Relaxed surfaces of Eu2Sr2In2N (I41/amd)

Miller indices refer to the conventional cell with roughly a = 5.1 Å, c = 30.3 Å. A slab's termination, or an adsorbate's site, needn't be the most stable one. Unless it was free, the lattice is the bulk crystal's, which may come from another functional.

A (101) slab (12 Eu, 12 In, 6 N and 12 Sr atoms), relaxed in r2SCAN+rVV10:
42
Lattice="5.0866 0 0 -2.5433 15.2814 0 0 0 30.0945" pbc="T T F"
Sr 1.272 1.162 7.792
Sr 1.272 6.166 8.227
N 1.272 3.587 8.398
Eu 3.815 3.661 8.366
In -1.272 8.356 9.182
Eu 1.272 11.088 9.343
In -1.272 13.755 9.969
In 3.815 0.606 10.114
Eu 1.272 3.349 10.735
In 3.815 5.839 11.093
Sr 1.272 8.179 11.479
N 1.272 10.743 11.683
Eu -1.272 10.707 11.845
Sr 1.272 13.202 12.309
Sr 1.272 0.404 12.779
Eu 3.815 2.892 13.239
N 1.272 2.853 13.301
Sr 1.272 5.362 13.622
In -1.272 7.696 13.953
Eu 1.272 10.284 14.379
In -1.272 12.888 14.848
In 1.272 15.135 15.244
Eu 1.272 2.459 15.713
In 3.815 5.046 16.138
Sr 1.272 7.38 16.469
N 1.272 9.889 16.79
Eu -1.272 9.85 16.853
Sr 1.272 12.338 17.314
Sr -1.272 14.822 17.782
Eu 3.815 2.036 18.246
N 1.272 2 18.409
Sr 1.272 4.564 18.612
In 3.815 6.903 18.999
Eu 1.272 9.391 19.357
In -1.272 12.136 19.977
In 1.272 14.27 20.122
Eu 1.272 1.655 20.748
In 3.815 4.387 20.909
Eu -1.272 9.081 21.726
N 1.272 9.155 21.694
Sr 1.272 6.576 21.865
Sr 1.272 11.581 22.298

A (001) slab (4 Eu, 4 In, 2 N and 4 Sr atoms), relaxed in r2SCAN+rVV10:
14
Lattice="5.0866 0 0 0 5.0866 0 0 0 28.2811" pbc="T T F"
Sr 2.543 3.815 7.712
In 0 1.272 8.103
N 2.543 3.815 10.31
Eu 2.543 1.272 10.383
Eu 0 3.815 10.365
Sr 2.543 3.815 12.879
In 0 1.272 13.021
In 0 3.815 15.254
Sr 2.543 1.272 15.402
Eu 0 1.272 17.919
Eu 2.543 3.815 17.899
N 2.543 1.272 17.971
In 0 3.815 20.18
Sr 2.543 1.272 20.568

A (107) slab (16 Eu, 16 In, 8 N and 16 Sr atoms, net moment 0.8 μB), relaxed in r2SCAN+rVV10:
56
Lattice="5.0866 0 0 -2.5433 23.3238 0 0 0 29.9994" pbc="T T F"
Sr 1.272 0.82 7.83
Sr 1.272 11.232 8.686
Eu 1.272 15.216 9.007
In 1.272 22.608 9.485
Eu 3.815 2.694 9.664
N 1.272 2.313 9.758
N 1.272 13.243 10.247
In 3.815 6.43 10.323
In 3.815 9.613 10.485
Eu -1.272 13.06 10.519
Sr -1.272 20.29 10.584
In -1.272 16.726 10.88
Eu 1.272 0.62 11.372
Sr 1.272 4.212 11.439
Sr 1.272 7.782 11.912
In 1.272 18.18 12.234
Eu 1.272 11.202 12.359
Sr 1.272 14.692 12.401
N -1.272 21.772 12.81
Eu 1.272 21.832 12.773
In 3.815 2.277 13.334
In 3.815 5.668 13.532
N 1.272 9.343 13.886
Eu 3.815 9.171 13.971
In -1.272 12.875 14.144
Sr -1.272 16.332 14.189
Eu -1.272 19.889 14.313
Sr 1.272 0.106 14.856
Sr 1.272 3.833 15.166
Eu 1.272 7.382 15.738
Sr 1.272 10.934 15.781
In 1.272 14.388 15.814
Eu 1.272 18.061 16.036
N -1.272 17.907 16.099
In 1.272 21.566 16.482
In 3.815 1.651 16.687
N 1.272 5.481 17.211
Eu 3.815 5.422 17.251
Sr -1.272 12.539 17.557
Eu -1.272 16.025 17.616
In 3.815 9.058 17.745
Sr -1.272 19.443 18.107
Eu 1.272 3.306 18.647
Sr -1.272 23.027 18.58
In 1.272 10.501 19.068
Sr 1.272 6.969 19.451
Eu 1.272 14.148 19.451
In 1.272 17.595 19.509
N -1.272 13.968 19.718
In 1.272 20.809 19.678
Eu 3.815 1.235 20.348
N 1.272 1.61 20.256
In 3.815 4.643 20.543
Eu -1.272 11.965 20.93
Sr -1.272 15.956 21.295
Sr 1.272 3.094 22.194

A (1 1 10) slab (20 Eu, 20 In, 10 N and 20 Sr atoms), relaxed in r2SCAN+rVV10:
70
Lattice="7.1935 0 0 0 23.462 0 0 0 27.0049" pbc="T T F"
Eu 5.685 6.856 7.83
Eu 5.097 18.585 7.831
Sr 1.112 9.854 8.564
Sr 2.478 21.585 8.564
In 4.658 10.401 8.775
In 6.126 22.131 8.774
Sr 0.767 1.522 9.015
Sr 2.824 13.253 9.015
In 4.407 1.157 9.243
N 4.464 5.722 9.222
In 6.377 12.888 9.244
N 6.32 17.452 9.223
Eu 2.432 4.593 9.501
Eu 1.158 16.324 9.501
Eu 5.952 4.369 10.379
Eu 4.833 16.099 10.38
Sr 4.069 7.543 10.795
Sr 6.715 19.274 10.795
In 0.595 7.381 10.905
In 2.995 19.112 10.906
N 0.961 3.042 11.035
N 2.629 14.773 11.035
In 2.627 10.526 11.552
In 0.965 22.257 11.553
Sr 6.326 10.343 11.731
Sr 4.459 22.074 11.731
Eu 2.783 1.714 12.09
Eu 0.808 13.444 12.09
Eu 6.41 1.603 12.293
Eu 4.374 13.333 12.292
Sr 1.125 4.63 13.015
Sr 2.465 16.361 13.016
In 4.58 4.995 13.406
In 6.205 16.727 13.407
N 4.575 0.38 13.502
N 6.209 12.111 13.502
In 6.205 7.495 13.598
In 4.58 19.227 13.599
Sr 2.465 7.861 13.989
Sr 1.125 19.591 13.99
Eu 4.374 10.888 14.712
Eu 6.41 22.619 14.712
Eu 0.808 10.777 14.915
Eu 2.783 22.508 14.915
Sr 4.459 2.148 15.274
Sr 6.326 13.879 15.274
In 0.965 1.965 15.452
In 2.627 13.696 15.453
N 2.629 9.449 15.97
N 0.961 21.18 15.97
In 2.995 5.11 16.099
In 0.595 16.841 16.1
Sr 6.715 4.948 16.21
Sr 4.069 16.679 16.209
Eu 4.833 8.123 16.625
Eu 5.952 19.853 16.626
Eu 1.158 7.898 17.504
Eu 2.432 19.629 17.504
N 6.32 6.769 17.782
In 6.377 11.334 17.761
N 4.464 18.5 17.782
In 4.407 23.065 17.761
Sr 2.824 10.968 17.99
Sr 0.767 22.7 17.99
In 6.126 2.091 18.231
In 4.658 13.821 18.23
Sr 2.478 2.637 18.441
Sr 1.112 14.368 18.441
Eu 5.097 5.637 19.174
Eu 5.685 17.366 19.175

A (103) slab (12 Eu, 12 In, 6 N and 12 Sr atoms), relaxed in r2SCAN+rVV10 with the first 14 atoms held:
42
Lattice="5.0866 0 0 -2.5433 16.8899 0 0 0 27.9546" pbc="T T F"
In 3.815 4.57 12.335
Eu 1.272 10.079 12.274
Sr -1.272 15.697 12.268
N 1.272 1.063 13.41
Eu 3.815 1.06 13.409
Sr 1.272 6.678 13.402
In -1.272 12.441 13.47
Eu -1.272 8.936 14.546
N 1.272 8.933 14.545
In 1.272 14.446 14.485
Sr 1.272 3.318 14.552
In 3.815 5.426 15.619
Sr 1.272 11.189 15.687
Eu -1.272 16.807 15.68
Sr 1.272 1.025 7.636
Eu 1.272 13.004 7.86
In 3.815 7.039 8.3
Sr 1.272 9.247 8.416
Eu 3.815 3.369 8.768
N 1.272 3.09 8.986
In -1.272 14.824 9.093
N 1.272 11.468 9.656
In 1.272 16.689 9.76
Sr 1.272 5.527 9.865
Eu -1.272 11.326 9.971
Eu 1.272 2.158 11.107
In 3.815 7.893 11.148
Sr 1.272 13.491 11.232
Sr -1.272 13.394 16.723
In 3.815 2.102 16.806
Eu 1.272 7.838 16.848
Eu 1.272 15.558 17.986
Sr 1.272 4.467 18.09
In -1.272 10.196 18.196
N -1.272 15.415 18.301
In 1.272 12.059 18.862
N 1.272 6.904 18.968
Eu 3.815 6.625 19.186
Sr 1.272 0.747 19.541
In 3.815 2.955 19.654
Eu -1.272 13.878 20.096
Sr 1.272 8.968 20.32

A (105) slab (12 Eu, 12 In, 6 N and 12 Sr atoms), relaxed in r2SCAN+rVV10 with the first 18 atoms held:
42
Lattice="5.0866 0 0 -2.5433 19.717 0 0 0 28.0979" pbc="T T F"
Eu 1.272 5.354 11.617
Sr 1.272 1.784 11.933
Sr -1.272 17.967 12.278
Eu -1.272 14.397 12.593
Sr -1.272 10.822 12.904
In 3.815 7.376 13.324
N 1.272 3.716 13.563
Eu 3.815 3.718 13.565
In 3.815 0.055 13.802
In 1.272 16.415 14.296
N -1.272 12.754 14.535
Eu 1.272 12.752 14.533
In 1.272 9.094 14.774
Sr 1.272 5.648 15.194
Eu 1.272 2.073 15.505
Sr -1.272 18.22 15.82
Sr -1.272 14.686 16.165
Eu -1.272 11.116 16.481
Eu 1.272 8.824 7.927
Sr 1.272 4.864 8.092
Sr -1.272 14.036 8.993
N 1.272 7.029 9.468
In -1.272 10.571 9.569
Eu 3.815 6.955 9.708
In 3.815 3.445 10.128
In 3.815 0.182 10.568
In 1.272 12.299 10.649
Eu 1.272 16.143 10.615
N -1.272 15.772 10.747
Sr 1.272 8.873 11.359
Sr 3.815 7.597 16.738
N 1.272 0.698 17.35
In 3.815 4.171 17.449
Eu 3.815 0.327 17.483
In 1.272 16.288 17.53
In 1.272 13.025 17.97
Eu 1.272 9.514 18.39
In 1.272 5.898 18.528
N 3.815 9.439 18.63
Sr 1.272 2.434 19.105
Sr -1.272 11.604 20.006
Eu 3.815 7.644 20.171

A (215) slab (20 Eu, 20 In, 10 N and 20 Sr atoms, net moment 0.9 μB), relaxed in r2SCAN+rVV10 with the first 27 atoms held:
70
Lattice="11.3739 0 0 -5.687 16.1057 0 0 0 26.463" pbc="T T F"
In 6.824 2.858 11.325
N -1.137 5.733 11.456
Eu 4.55 5.736 11.454
In 2.275 8.608 11.586
Sr 0 11.22 11.816
Eu -2.275 13.99 11.987
Sr 1.137 0.648 12.159
Sr -1.137 3.368 12.348
Eu 7.962 6.132 12.521
Sr 5.687 8.902 12.691
In 3.412 11.514 12.921
N -4.55 14.389 13.052
Eu 1.137 14.386 13.053
In 4.55 1.158 13.182
In 2.275 3.662 13.453
Eu 0 6.54 13.583
N 5.687 6.537 13.584
In -2.275 9.411 13.715
Sr 6.824 12.023 13.944
Eu 4.55 14.793 14.115
Sr 7.962 1.451 14.287
Sr 5.687 4.171 14.477
Eu 3.412 6.935 14.649
Sr 1.137 9.705 14.819
In -1.137 12.317 15.049
Eu -3.412 15.189 15.181
N 2.275 15.192 15.18
Sr 4.482 15.177 7.877
Eu 6.819 12.44 8.016
Sr 3.215 7.167 8.25
Eu 5.63 4.6 8.418
Eu -1.016 12.715 8.871
N 4.786 12.917 8.886
In 1.257 9.899 8.973
In -3.484 15.507 9.022
In -0.074 1.896 9.356
N 3.597 5.011 9.369
Eu 9.12 4.681 9.509
In 6.667 7.662 9.494
Sr 4.57 10.438 9.571
Sr 0.144 15.989 9.84
Eu 2.375 13.074 9.895
Sr 3.27 2.592 10.019
Sr -1.304 8.084 10.261
Eu 1.16 5.307 10.434
In -3.419 10.735 10.806
N 0.02 13.578 10.772
In 9.07 0.368 10.983
Eu 5.629 13.647 11.026
In 0.07 2.072 15.232
In 9.159 4.487 15.665
Eu 6.676 7.42 15.736
In 4.498 10.318 15.731
N 1.269 7.377 15.896
Sr 2.319 12.865 16.344
Eu 0.075 15.741 16.26
Eu -1.241 7.951 16.599
Sr 1.035 5.021 16.763
Sr 3.266 2.027 16.953
In 5.68 13.167 16.977
N -2.079 15.772 16.97
Eu 9.388 0.152 17.103
In 6.852 2.915 17.305
In 4.57 5.253 17.529
N 8.063 7.914 17.518
In -0.364 11.11 17.641
Eu 2.394 8.328 17.721
Sr 7.542 10.27 17.65
Sr -2.398 13.912 18.349
Sr 7.868 5.927 18.741

A (1 1 10) slab (20 Eu, 20 In, 10 N and 20 Sr atoms), relaxed in r2SCAN+rVV10 with the first 26 atoms held:
70
Lattice="7.1935 0 0 0 23.462 0 0 0 26.7261" pbc="T T F"
Eu 2.698 0.35 11.192
Eu 0.899 12.081 11.192
Sr 0.899 3.354 11.978
Sr 2.698 15.085 11.978
In 4.496 3.428 12.066
In 6.294 15.159 12.066
N 6.294 10.704 12.35
N 4.496 22.435 12.35
In 6.294 6.25 12.634
In 4.496 17.981 12.634
Sr 2.698 6.324 12.722
Sr 0.899 18.055 12.722
Eu 0.899 9.328 13.507
Eu 4.496 9.324 13.502
Eu 2.698 21.059 13.507
Eu 6.294 21.055 13.502
Sr 4.496 0.597 14.288
Sr 6.294 12.328 14.288
In 0.899 0.671 14.376
In 2.698 12.402 14.376
N 2.698 7.947 14.66
N 0.899 19.678 14.66
In 2.698 3.493 14.944
In 0.899 15.224 14.944
Sr 6.294 3.567 15.032
Sr 4.496 15.298 15.032
Sr 2.942 11.529 8.146
Sr 0.654 23.26 8.146
In 4.215 0.301 8.202
In 6.576 12.032 8.202
Eu 2.133 3.104 8.694
Eu 1.463 14.835 8.695
Eu 5.825 2.963 9.167
Eu 4.964 14.694 9.167
Sr 4.144 6.189 9.491
Sr 6.646 17.92 9.491
In 0.54 6.151 9.944
In 3.057 17.882 9.945
N 0.687 1.713 9.96
N 2.91 13.444 9.96
N 3.727 3.839 10.071
N 7.063 15.57 10.07
Sr 6.327 9.192 10.211
Sr 4.463 20.923 10.21
In 2.638 9.087 10.543
In 0.959 20.817 10.543
Eu 6.369 0.256 11.312
Eu 4.421 11.987 11.312
Eu 4.485 6.545 15.695
Eu 0.877 6.623 15.727
Eu 6.305 18.276 15.695
Eu 2.72 18.354 15.727
In 6.281 9.541 16.449
In 4.509 21.272 16.449
Sr 2.812 9.456 16.785
Sr 0.784 21.187 16.785
In 6.46 0.776 17.113
N 6.347 5.1 17.131
In 4.331 12.506 17.113
N 4.444 16.831 17.131
Sr 2.92 0.59 17.506
Sr 0.677 12.321 17.506
Eu 0.968 3.816 17.906
Eu 2.628 15.547 17.906
Eu 4.638 3.839 18.054
Eu 6.152 15.57 18.054
In 2.747 6.533 18.648
In 0.85 18.264 18.648
Sr 6.342 7.081 18.838
Sr 4.449 18.812 18.838

A (109) slab (16 Eu, 16 In, 8 N and 16 Sr atoms), relaxed in r2SCAN+rVV10 with the first 28 atoms held:
56
Lattice="5.0866 0 0 -2.5433 27.4041 0 0 0 30.1715" pbc="T T F"
Sr 1.272 6.948 12.625
N -1.272 25.227 12.639
Eu 1.272 25.225 12.636
In -1.272 16.165 12.749
Eu 1.272 10.461 13.335
Sr -1.272 19.588 13.324
In 3.815 1.401 13.448
In 3.815 4.76 13.927
Eu -1.272 23.104 14.04
Sr 1.272 13.977 14.051
In 1.272 17.4 14.626
N 1.272 8.338 14.736
Eu 3.815 8.34 14.739
Sr -1.272 26.617 14.75
Sr 1.272 2.7 15.421
N -1.272 20.978 15.435
Eu 1.272 20.976 15.433
In 3.815 11.916 15.546
Eu 1.272 6.212 16.132
Sr -1.272 15.34 16.121
In 1.272 24.556 16.245
In 3.815 0.512 16.723
Sr 1.272 9.728 16.848
Eu -1.272 18.856 16.837
In 1.272 13.152 17.423
N 1.272 4.09 17.533
Eu 3.815 4.091 17.536
Sr -1.272 22.368 17.547
Sr 1.272 0.384 7.84
In 1.272 26.129 9.389
N 1.272 1.78 9.846
Eu 3.815 2.153 9.771
Sr 1.272 11.012 9.813
Sr -1.272 23.788 10.434
Eu 1.272 14.874 10.726
In 3.815 5.877 10.832
Eu -1.272 27.374 11.346
In 3.815 9.064 11.368
Sr 1.272 3.501 11.721
N 1.272 12.732 11.722
Eu 3.815 12.564 11.946
In 1.272 21.894 12.168
In 3.815 7.423 18.003
Eu 1.272 16.755 18.225
N -1.272 16.586 18.449
Sr -1.272 25.816 18.45
Eu 1.272 1.942 18.826
In 1.272 20.253 18.804
In 1.272 23.439 19.34
Eu -1.272 14.444 19.446
Sr 1.272 5.528 19.738
N 1.272 0.131 20.326
Sr -1.272 18.306 20.359
Eu 1.272 27.161 20.403
In 3.815 3.186 20.782
Sr 1.272 1.527 22.332

A (118) slab (16 Eu, 16 In, 8 N and 16 Sr atoms), relaxed in r2SCAN+rVV10 with the first 24 atoms held:
56
Lattice="7.1935 0 0 3.5967 20.8336 0 0 0 25.6145" pbc="T T F"
N 2.698 3.827 10.856
Eu 2.698 14.242 10.854
Eu 6.294 14.246 10.858
Sr 8.093 17.314 11.301
In 4.496 17.398 11.381
In 6.294 20.265 11.632
Sr 9.891 20.348 11.712
Eu 0.899 2.583 12.155
Eu 4.496 2.588 12.159
N 4.496 13.002 12.157
Sr 2.698 5.656 12.602
In 6.294 5.739 12.682
In 4.496 8.606 12.933
Sr 8.093 8.69 13.012
N 6.294 1.343 13.458
Eu 2.698 11.762 13.46
Eu 6.294 11.758 13.455
Sr 4.496 14.831 13.903
In 8.093 14.914 13.982
In 9.891 17.781 14.234
Sr 6.294 17.865 14.313
Eu 0.899 0.104 14.761
Eu 4.496 0.099 14.756
N 8.093 10.518 14.758
Sr 8.025 13.362 7.85
In 4.428 13.945 7.969
Eu 9.715 16.695 8.273
Eu 6.215 16.729 8.438
Sr 4.287 19.97 8.49
In 7.933 19.798 8.902
Sr 2.895 2.008 9.013
In 6.375 2.048 9.221
Eu 1.24 5.076 9.408
N 8.034 15.528 9.357
Eu 4.732 5.037 9.714
Sr 6.456 8.237 9.944
Sr 4.422 11.27 10.213
In 2.885 8.24 10.272
N 6.69 5.898 10.49
In 8.119 11.22 10.554
In 2.671 3.125 15.061
N 4.101 8.447 15.125
In 7.905 6.105 15.342
Sr 6.368 3.075 15.403
Sr 4.334 6.108 15.67
Eu 6.058 9.308 15.9
Eu 2.356 9.268 16.207
N 6.353 19.652 16.258
In 4.415 12.297 16.393
Sr 7.895 12.337 16.603
In 6.454 15.381 16.712
Sr 2.906 15.208 17.125
Eu 8.173 18.449 17.176
Eu 4.673 18.483 17.341
In 6.363 0.398 17.645
Sr 2.766 0.984 17.765

A (100) slab (20 Eu, 20 In, 10 N and 20 Sr atoms), relaxed in r2SCAN+rVV10:
70
Lattice="5.0866 0 0 0 30.1365 0 0 0 25.6331" pbc="T T F"
Sr 3.815 8.746 7.3
Sr 1.272 21.391 7.299
Sr 3.815 13.605 7.489
Sr 1.272 16.532 7.488
Eu 3.815 3.799 7.802
Eu 1.272 26.34 7.801
Eu 1.272 11.173 7.868
N 3.815 11.191 7.909
N 1.272 18.947 7.908
Eu 3.815 18.964 7.867
In 1.272 6.52 7.996
In 3.815 23.618 7.996
In 1.272 1.019 8.075
In 3.815 29.118 8.075
In 1.272 14.003 10.092
In 3.815 16.134 10.092
N 3.815 3.852 10.197
N 1.272 26.286 10.197
Eu 1.272 3.876 10.302
Sr 3.815 6.408 10.277
In 1.272 8.712 10.272
Eu 3.815 11.224 10.271
Eu 1.272 18.914 10.271
In 3.815 21.425 10.271
Sr 1.272 23.73 10.277
Eu 3.815 26.262 10.301
Sr 3.815 1.337 10.44
Sr 1.272 28.801 10.44
In 1.272 1.238 12.817
Eu 3.815 3.968 12.817
In 1.272 6.464 12.817
Sr 3.815 8.808 12.817
Eu 1.272 11.325 12.817
N 3.815 11.339 12.817
Sr 3.815 13.84 12.817
Sr 1.272 16.298 12.817
N 1.272 18.799 12.817
Eu 3.815 18.813 12.817
Sr 1.272 21.329 12.817
In 3.815 23.674 12.817
Eu 1.272 26.169 12.817
In 3.815 28.899 12.817
Sr 3.815 1.337 15.193
Sr 1.272 28.801 15.193
Eu 1.272 3.876 15.331
Eu 3.815 26.262 15.332
N 3.815 3.852 15.436
Sr 3.815 6.408 15.356
In 1.272 8.712 15.361
Eu 3.815 11.224 15.362
Eu 1.272 18.914 15.363
In 3.815 21.425 15.362
Sr 1.272 23.73 15.356
N 1.272 26.286 15.436
In 1.272 14.003 15.541
In 3.815 16.134 15.541
In 1.272 1.019 17.559
In 1.272 6.52 17.637
In 3.815 23.618 17.637
In 3.815 29.118 17.559
N 3.815 11.191 17.725
N 1.272 18.947 17.725
Eu 3.815 3.799 17.831
Eu 1.272 11.173 17.765
Eu 3.815 18.964 17.766
Eu 1.272 26.34 17.832
Sr 3.815 13.605 18.145
Sr 1.272 16.532 18.145
Sr 3.815 8.746 18.333
Sr 1.272 21.391 18.334
